Relaxed point defects in Ga5Mg2Al6Li11O24 (C2/m)

Each is one defect in a periodic cell, named by the atoms that it adds and removes. Nearby atoms may have rearranged, and its site needn't be the most stable one. Unless it was free, the lattice is the bulk crystal's, which may come from another functional.

One Ga vacancy (Al12Ga9Li22Mg4O48, net moment 3 μB), relaxed in r2SCAN:
95
Lattice="9.9292 0 0.0086 -1.6622 8.5678 -4.7683 0 17.1356 0" pbc="T T T"
Al 0.813 9.997 -4.764
Ga 0.811 12.849 -4.764
Ga 0.811 21.423 -4.764
Al 0.813 24.274 -4.764
Al 5.795 15.708 -4.746
Al 5.795 18.563 -4.746
O 2.382 7.105 -3.695
O 7.362 7.061 -3.697
O 0.123 8.568 -3.697
O 5.076 8.568 -3.679
O 2.382 10.031 -3.695
O 7.362 10.075 -3.697
O -0.046 11.373 -3.728
O 4.973 11.386 -3.699
O 7.469 12.796 -3.708
O 2.504 12.899 -3.707
O 0.024 14.322 -3.702
O 4.91 14.328 -3.739
O 2.45 15.696 -3.712
O 7.353 15.663 -3.69
O 0.11 17.136 -3.687
O 4.989 17.136 -3.725
O 2.45 18.576 -3.712
O 7.353 18.608 -3.69
O 0.024 19.949 -3.702
O 4.91 19.943 -3.739
O 2.504 21.372 -3.707
O 7.469 21.475 -3.708
O -0.046 22.899 -3.728
O 4.973 22.885 -3.699
Mg 6.692 8.568 -2.459
Li -0.831 4.284 -2.384
Li 4.134 4.284 -2.38
Li 6.608 5.627 -2.364
Li 1.635 5.767 -2.385
Li -0.78 7.129 -2.406
Li 4.091 7.122 -2.393
Li -0.78 10.006 -2.406
Li 4.091 10.014 -2.393
Li 1.635 11.369 -2.385
Li 6.608 11.509 -2.364
Li -0.831 12.852 -2.384
Li 4.134 12.852 -2.38
Li 1.659 14.194 -2.396
Li 6.632 14.335 -2.374
Li 4.176 15.689 -2.366
Li 9.047 15.697 -2.353
Li 6.516 17.136 -2.44
Li 4.176 18.582 -2.366
Li 9.047 18.574 -2.353
Li 6.632 19.937 -2.374
Li 1.659 20.077 -2.396
Li 1.751 8.568 -2.32
Mg 1.575 17.136 -2.3
O 3.294 2.818 -1.061
O 0.798 4.228 -1.052
O 5.763 4.331 -1.052
O 8.243 5.754 -1.058
O 0.914 7.095 -1.069
O 8.157 8.568 -1.073
O 0.914 10.041 -1.069
O 8.243 11.381 -1.058
O 5.763 12.804 -1.052
O 0.798 12.907 -1.052
O 3.294 14.318 -1.061
O 0.905 15.629 -1.063
O 5.885 15.673 -1.065
O 3.191 17.136 -1.08
O 8.144 17.136 -1.063
O 0.905 18.642 -1.063
O 5.885 18.599 -1.065
O 8.313 2.805 -1.031
O 3.357 5.76 -1.021
O 5.817 7.128 -1.047
O 3.278 8.568 -1.035
O 5.817 10.008 -1.047
O 3.357 11.376 -1.021
O 8.313 14.331 -1.031
Mg 4.965 0 0.004
Al 7.454 1.429 0.004
Al 0 2.78 0
Ga 4.965 2.839 0.004
Ga 7.456 4.281 0.004
Ga 0 5.727 0
Al 4.965 5.719 0.004
Al 2.472 7.14 -0.014
Mg 0 8.568 0
Ga 4.965 8.568 0.004
Al 2.472 9.996 -0.014
Ga 0 11.409 0
Al 4.965 11.417 0.004
Ga 7.456 12.855 0.004
Ga 4.965 14.297 0.004
Al 0 14.355 0
Al 7.454 15.706 0.004
